Relaxed structures: Lu2Ga2B4O11N

A second N atom was put on O sites at different distances from the first, in N-doped LuGaB2O6. All runs used one cell of 20 atoms, in which the atoms and the lattice relaxed.

Lu2Ga2B4O11N (P1), spin-polarized, relaxed in HSE06:
20
Lattice="-4.7639 0.0126 0.0088 2.371 4.0869 -0.0034 2.3971 1.3557 -10.295" pbc="T T T"
Lu 0.021 5.442 -10.286
O -0.569 1.478 -8.895
B 0.023 2.716 -8.86
O 1.394 2.823 -8.923
O -0.756 3.847 -8.893
Ga 2.403 4.069 -7.74
B -2.351 1.348 -6.595
O 0.81 4.312 -6.561
O 1.044 1.22 -6.544
O -1.775 2.593 -6.548
Lu 0.019 2.715 -5.198
O -0.797 1.164 -3.803
O 1.708 2.862 -3.713
B 2.304 4.097 -3.706
N -1.016 4.206 -3.735
Ga -2.406 1.365 -2.541
O -1.376 2.659 -1.432
B 0 2.749 -1.409
O 0.774 1.624 -1.319
O 0.591 3.99 -1.339

Lu2Ga2B4O11N (P1), spin-polarized, relaxed in PBEsol:
20
Lattice="-4.7654 0.0114 0.0078 2.3728 4.0892 -0.0021 2.3962 1.3548 -10.2022" pbc="T T T"
Lu 0.024 5.44 -10.193
O 1.4 2.815 -8.852
O -0.584 1.476 -8.817
B 0.021 2.716 -8.782
O -0.754 3.859 -8.815
Ga 2.403 4.068 -7.667
O 1.034 1.23 -6.48
B -2.353 1.346 -6.53
O -1.764 2.593 -6.482
O 0.805 4.299 -6.495
Lu 0.015 2.717 -5.142
O -0.791 1.172 -3.77
O 1.698 2.862 -3.685
B 2.317 4.098 -3.674
N -1.008 4.196 -3.706
Ga -2.413 1.356 -2.526
O -1.385 2.674 -1.431
B 0.001 2.753 -1.398
O 0.769 1.616 -1.301
O 0.603 3.996 -1.316

Lu2Ga2B4O11N (P1), spin-polarized, relaxed in r2SCAN:
20
Lattice="-4.7631 0.0116 0.0085 2.3715 4.086 -0.0032 2.3963 1.3555 -10.239" pbc="T T T"
Lu 0.023 5.438 -10.23
O 1.397 2.82 -8.879
O -0.575 1.476 -8.848
B 0.023 2.715 -8.815
O -0.756 3.851 -8.845
Ga 2.403 4.067 -7.697
B -2.351 1.347 -6.555
O 1.039 1.223 -6.507
O -1.771 2.593 -6.509
O 0.809 4.305 -6.522
Lu 0.018 2.714 -5.167
O -0.797 1.168 -3.781
O 1.703 2.859 -3.695
B 2.308 4.096 -3.69
N -1.014 4.202 -3.721
Ga -2.407 1.361 -2.53
O -1.378 2.661 -1.427
B 0.002 2.749 -1.399
O 0.776 1.62 -1.308
O 0.597 3.992 -1.328

LuGaB2O5N (P1), close pair, spin-polarized, relaxed in HSE06:
20
Lattice="-4.7477 0.0113 0.0047 2.3641 4.1269 -0.0022 2.3805 1.3715 -10.3425" pbc="T T T"
Lu -2.35 1.389 -10.335
O 1.388 2.873 -8.96
O -0.574 1.523 -8.936
B 0.018 2.764 -8.907
O -0.758 3.899 -8.947
Ga 2.393 4.135 -7.794
O 1.037 1.251 -6.605
B -2.345 1.392 -6.647
O -1.781 2.644 -6.598
O 0.815 4.399 -6.594
Lu 0.025 2.755 -5.273
N -0.785 1.163 -3.778
O 1.68 2.836 -3.768
B 2.309 4.051 -3.714
N -1.003 4.207 -3.732
Ga -2.381 1.36 -2.54
O -1.392 2.678 -1.397
B -0.015 2.768 -1.392
O 0.753 1.632 -1.348
O 0.57 4.007 -1.301

LuGaB2O5N (P1), close pair, spin-polarized, relaxed in PBEsol:
20
Lattice="-4.7479 0.0038 0.0073 2.3707 4.1339 -0.0009 2.3886 1.3699 -10.2256" pbc="T T T"
O 1.403 2.864 -8.867
O -0.581 1.519 -8.836
B 0.025 2.761 -8.807
O -0.745 3.909 -8.844
Ga 2.403 4.137 -7.699
B -2.34 1.388 -6.559
O 1.034 1.264 -6.526
O -1.762 2.641 -6.508
O 0.822 4.388 -6.5
Lu 0.032 2.75 -5.191
N -0.759 1.168 -3.724
O 1.681 2.835 -3.726
B 2.325 4.056 -3.672
N -0.99 4.198 -3.704
Ga -2.384 1.35 -2.529
O -1.398 2.688 -1.389
B -0.012 2.769 -1.385
O 0.751 1.622 -1.332
O 0.585 4.011 -1.286
Lu -4.731 0.008 0.008

LuGaB2O5N (P1), close pair, spin-polarized, relaxed in r2SCAN:
20
Lattice="-4.7465 0.0099 0.0052 2.3647 4.1265 -0.0019 2.3815 1.3703 -10.2801" pbc="T T T"
Lu -2.347 1.385 -10.272
O -0.578 1.52 -8.882
B 0.019 2.762 -8.857
O 1.393 2.869 -8.91
O -0.756 3.902 -8.894
Ga 2.394 4.133 -7.745
O 1.034 1.254 -6.564
B -2.343 1.391 -6.601
O -1.775 2.644 -6.552
O 0.816 4.392 -6.549
Lu 0.027 2.752 -5.234
N -0.78 1.165 -3.756
O 1.677 2.833 -3.743
B 2.312 4.052 -3.696
N -0.998 4.203 -3.718
Ga -2.381 1.357 -2.53
O -1.396 2.679 -1.39
B -0.014 2.767 -1.383
O 0.753 1.628 -1.339
O 0.574 4.008 -1.29

LuGaB2O5N (P1), middle pair, spin-polarized, relaxed in HSE06:
20
Lattice="-4.7814 -0.0137 0.0073 2.4024 4.1176 0.0029 2.4101 1.361 -10.3367" pbc="T T T"
Lu -2.34 1.343 -10.275
O -0.521 1.479 -8.925
B 0.064 2.723 -8.876
O 1.433 2.845 -8.925
O -0.729 3.844 -8.911
Ga 2.456 4.096 -7.75
O 1.076 1.233 -6.57
B -2.335 1.34 -6.616
O -1.755 2.585 -6.56
O 0.856 4.333 -6.587
Lu 0.051 2.734 -5.22
O -0.81 1.183 -3.856
N -1.021 4.236 -3.817
O 1.713 2.915 -3.681
B 2.323 4.146 -3.736
Ga -2.421 1.327 -2.585
O 0.732 1.566 -1.377
O -1.413 2.65 -1.372
B -0.041 2.694 -1.419
N 0.606 3.993 -1.372

LuGaB2O5N (P1), middle pair, spin-polarized, relaxed in PBEsol:
20
Lattice="-4.7791 -0.0158 0.011 2.403 4.1225 -0.0017 2.4176 1.37 -10.2264" pbc="T T T"
Lu 0.064 5.464 -10.176
O -0.53 1.481 -8.836
B 0.069 2.728 -8.787
O 1.447 2.839 -8.837
O -0.718 3.861 -8.822
Ga 2.462 4.102 -7.67
B -2.326 1.344 -6.536
O 1.074 1.25 -6.497
O -1.734 2.592 -6.477
O 0.859 4.329 -6.512
Lu 0.062 2.745 -5.152
O -0.796 1.208 -3.812
N -1.004 4.25 -3.798
B 2.343 4.166 -3.695
O 1.707 2.937 -3.629
Ga -2.42 1.316 -2.555
O 0.724 1.553 -1.357
O -1.422 2.653 -1.358
B -0.04 2.699 -1.409
N 0.615 3.989 -1.366

LuGaB2O5N (P1), middle pair, spin-polarized, relaxed in r2SCAN:
20
Lattice="-4.7782 -0.0151 0.0083 2.402 4.1176 0.0022 2.411 1.3621 -10.2766" pbc="T T T"
Lu 0.066 5.457 -10.216
O -0.526 1.477 -8.874
O 1.438 2.842 -8.878
O -0.727 3.848 -8.862
B 0.065 2.723 -8.829
Ga 2.456 4.095 -7.705
B -2.331 1.339 -6.572
O 1.072 1.237 -6.533
O -1.748 2.586 -6.516
O 0.858 4.327 -6.546
Lu 0.056 2.733 -5.185
O -0.806 1.19 -3.832
N -1.013 4.237 -3.804
O 1.71 2.917 -3.657
B 2.33 4.148 -3.718
Ga -2.418 1.322 -2.57
O 0.731 1.56 -1.366
O -1.416 2.651 -1.367
B -0.039 2.695 -1.408
N 0.608 3.991 -1.359

LuGaB2O5N (P1), far pair, spin-polarized, relaxed in HSE06:
20
Lattice="-4.7867 -0.0101 0.0048 2.402 4.1134 0.0039 2.4064 1.3591 -10.3308" pbc="T T T"
O 1.441 2.831 -9.001
N -0.562 1.476 -8.908
B 0.076 2.775 -8.884
O -0.699 3.908 -8.877
Ga 2.438 4.108 -7.739
B -2.343 1.313 -6.594
O -1.748 2.556 -6.625
O 1.084 1.203 -6.484
O 0.853 4.304 -6.532
Lu 0.006 2.712 -5.211
O -0.821 1.153 -3.813
O 1.712 2.876 -3.736
B 2.311 4.112 -3.718
N -1.029 4.2 -3.738
Ga -2.439 1.349 -2.572
O -1.392 2.648 -1.467
B -0.017 2.752 -1.43
O 0.77 1.638 -1.338
O 0.565 3.999 -1.346
Lu -2.386 4.085 -0.04

LuGaB2O5N (P1), far pair, spin-polarized, relaxed in PBEsol:
20
Lattice="-4.7867 -0.0108 0.0048 2.4025 4.1154 0.0041 2.4066 1.3592 -10.2197" pbc="T T T"
O 1.446 2.827 -8.914
N -0.574 1.478 -8.813
B 0.071 2.77 -8.791
O -0.692 3.922 -8.786
Ga 2.437 4.117 -7.659
O -1.729 2.552 -6.565
B -2.338 1.307 -6.521
O 0.854 4.288 -6.45
O 1.08 1.21 -6.404
Lu -0.001 2.712 -5.143
O -0.815 1.162 -3.77
O 1.701 2.877 -3.705
B 2.323 4.113 -3.68
N -1.021 4.19 -3.703
Ga -2.447 1.343 -2.552
O -1.404 2.664 -1.461
B -0.02 2.756 -1.412
O 0.762 1.631 -1.316
O 0.574 4.006 -1.315
Lu -2.377 4.086 -0.032

LuGaB2O5N (P1), far pair, spin-polarized, relaxed in r2SCAN:
20
Lattice="-4.7843 -0.0107 0.0051 2.4012 4.1124 0.0033 2.406 1.3598 -10.2701" pbc="T T T"
O 1.445 2.829 -8.951
N -0.564 1.476 -8.861
B 0.075 2.772 -8.836
O -0.697 3.913 -8.826
Ga 2.437 4.109 -7.694
B -2.34 1.312 -6.551
O -1.742 2.556 -6.587
O 0.854 4.297 -6.489
O 1.08 1.206 -6.444
Lu 0.003 2.71 -5.176
O -0.82 1.159 -3.789
O 1.707 2.874 -3.717
B 2.315 4.112 -3.701
N -1.025 4.197 -3.723
Ga -2.439 1.347 -2.559
O -1.395 2.65 -1.458
B -0.017 2.751 -1.417
O 0.77 1.634 -1.326
O 0.57 4 -1.334
Lu -2.382 4.082 -0.038
